Relaxed structures: Ra2Sn

One point defect at a time was put into Ra2Sn: Sn vacancy; Ra vacancy; Sn-on-Ra antisite. The perfect cell has 24 atoms. Its lattice was held, and the atoms relaxed.

Ra2Sn (Fm-3m), relaxed in MS-PBEl (VASP):
{"group": "Fm-3m", "cell": {"a": 8.617}, "sites": [["Ra", "8c", 0.25, 0.25, 0.25], ["Sn", "4a", 0, 0, 0]]}

A neutral Sn vacancy in Ra2Sn (Fm-3m), 24-atom cell, relaxed in r2SCAN (our DFT code):
{"group": "Fm-3m", "cell": {"a": 17.311}, "sites": [["Ra", "32f", 0.1233, 0.1233, 0.3767], ["Ra", "32f", 0.1289, 0.1289, 0.1289], ["Sn", "4b", 0, 0, 0.5], ["Sn", "24d", 0, 0.25, 0.25]]}

A neutral Sn vacancy in Ra2Sn (Fm-3m), 24-atom cell, relaxed in PBEsol (our DFT code):
{"group": "Fm-3m", "cell": {"a": 16.956}, "sites": [["Ra", "32f", 0.1234, 0.1234, 0.3766], ["Ra", "32f", 0.128, 0.128, 0.128], ["Sn", "4b", 0, 0, 0.5], ["Sn", "24d", 0, 0.25, 0.25]]}

A neutral Sn vacancy in Ra2Sn (Fm-3m), 24-atom cell, relaxed in r2SCAN+SOC (our DFT code):
{"group": "Fm-3m", "cell": {"a": 17.281}, "sites": [["Ra", "32f", 0.1234, 0.1234, 0.3766], ["Ra", "32f", 0.1283, 0.1283, 0.1283], ["Sn", "4b", 0, 0, 0.5], ["Sn", "24d", 0, 0.25, 0.25]]}

A neutral Sn vacancy in Ra2Sn (Fm-3m), 24-atom cell, relaxed in MS-PBEl (VASP):
{"group": "Fm-3m", "cell": {"a": 17.233}, "sites": [["Ra", "32f", 0.1232, 0.1232, 0.3768], ["Ra", "32f", 0.1298, 0.1298, 0.1298], ["Sn", "4b", 0, 0, 0.5], ["Sn", "24d", 0, 0.25, 0.25]]}

A neutral Ra vacancy in Ra2Sn (Fm-3m), 24-atom cell, relaxed in r2SCAN (our DFT code):
{"group": "F-43m", "cell": {"a": 17.311}, "sites": [["Ra", "4b", 0, 0, 0.5], ["Ra", "4c", 0.25, 0.25, 0.25], ["Ra", "4d", 0.25, 0.25, 0.75], ["Ra", "24f", 0, 0, 0.2337], ["Ra", "24g", 0.001, 0.25, 0.25], ["Sn", "16e", 0.1254, 0.1254, 0.6254], ["Sn", "16e", 0.1293, 0.1293, 0.1293]]}

A neutral Ra vacancy in Ra2Sn (Fm-3m), 24-atom cell, relaxed in PBEsol (our DFT code):
{"group": "F-43m", "cell": {"a": 16.956}, "sites": [["Ra", "4b", 0, 0, 0.5], ["Ra", "4c", 0.25, 0.25, 0.25], ["Ra", "4d", 0.25, 0.25, 0.75], ["Ra", "24f", 0, 0, 0.2348], ["Ra", "24g", 0.0009, 0.25, 0.25], ["Sn", "16e", 0.1252, 0.1252, 0.6252], ["Sn", "16e", 0.1287, 0.1287, 0.1287]]}

A neutral Ra vacancy in Ra2Sn (Fm-3m), 24-atom cell, relaxed in r2SCAN+SOC (our DFT code):
{"group": "F-43m", "cell": {"a": 17.281}, "sites": [["Ra", "4b", 0, 0, 0.5], ["Ra", "4c", 0.25, 0.25, 0.25], ["Ra", "4d", 0.25, 0.25, 0.75], ["Ra", "24f", 0, 0, 0.2337], ["Ra", "24g", 0.001, 0.25, 0.25], ["Sn", "16e", 0.1254, 0.1254, 0.6254], ["Sn", "16e", 0.1293, 0.1293, 0.1293]]}

A neutral Ra vacancy in Ra2Sn (Fm-3m), 24-atom cell, relaxed in MS-PBEl (VASP):
{"group": "F-43m", "cell": {"a": 17.233}, "sites": [["Ra", "4b", 0, 0, 0.5], ["Ra", "4c", 0.25, 0.25, 0.25], ["Ra", "4d", 0.25, 0.25, 0.75], ["Ra", "24f", 0, 0, 0.2329], ["Ra", "24g", 0.0013, 0.25, 0.25], ["Sn", "16e", 0.1253, 0.1253, 0.6253], ["Sn", "16e", 0.1293, 0.1293, 0.1293]]}

A neutral Sn-on-Ra antisite in Ra2Sn (Fm-3m), 24-atom cell, relaxed in r2SCAN (our DFT code):
{"group": "F-43m", "cell": {"a": 17.311}, "sites": [["Ra", "4b", 0, 0, 0.5], ["Ra", "4c", 0.25, 0.25, 0.25], ["Ra", "4d", 0.25, 0.25, 0.75], ["Ra", "24f", 0, 0, 0.2418], ["Ra", "24g", 0.0034, 0.25, 0.75], ["Sn", "4a", 0, 0, 0], ["Sn", "16e", 0.1228, 0.1228, 0.1228], ["Sn", "16e", 0.1251, 0.1251, 0.6251]]}

A neutral Sn-on-Ra antisite in Ra2Sn (Fm-3m), 24-atom cell, relaxed in PBEsol (our DFT code):
{"group": "F-43m", "cell": {"a": 16.956}, "sites": [["Ra", "4b", 0, 0, 0.5], ["Ra", "4c", 0.25, 0.25, 0.25], ["Ra", "4d", 0.25, 0.25, 0.75], ["Ra", "24f", 0, 0, 0.2434], ["Ra", "24g", 0.0031, 0.25, 0.75], ["Sn", "4a", 0, 0, 0], ["Sn", "16e", 0.1203, 0.1203, 0.1203], ["Sn", "16e", 0.125, 0.125, 0.625]]}

A neutral Sn-on-Ra antisite in Ra2Sn (Fm-3m), 24-atom cell, relaxed in r2SCAN+SOC (our DFT code):
{"group": "F-43m", "cell": {"a": 17.281}, "sites": [["Ra", "4b", 0, 0, 0.5], ["Ra", "4c", 0.25, 0.25, 0.25], ["Ra", "4d", 0.25, 0.25, 0.75], ["Ra", "24f", 0, 0, 0.2416], ["Ra", "24g", 0.0034, 0.25, 0.75], ["Sn", "4a", 0, 0, 0], ["Sn", "16e", 0.123, 0.123, 0.123], ["Sn", "16e", 0.1251, 0.1251, 0.6251]]}

A neutral Sn-on-Ra antisite in Ra2Sn (Fm-3m), 24-atom cell, relaxed in MS-PBEl (VASP):
{"group": "F-43m", "cell": {"a": 17.233}, "sites": [["Ra", "4b", 0, 0, 0.5], ["Ra", "4c", 0.25, 0.25, 0.25], ["Ra", "4d", 0.25, 0.25, 0.75], ["Ra", "24f", 0, 0, 0.2419], ["Ra", "24g", 0.0038, 0.25, 0.75], ["Sn", "4a", 0, 0, 0], ["Sn", "16e", 0.1211, 0.1211, 0.1211], ["Sn", "16e", 0.1251, 0.1251, 0.6251]]}
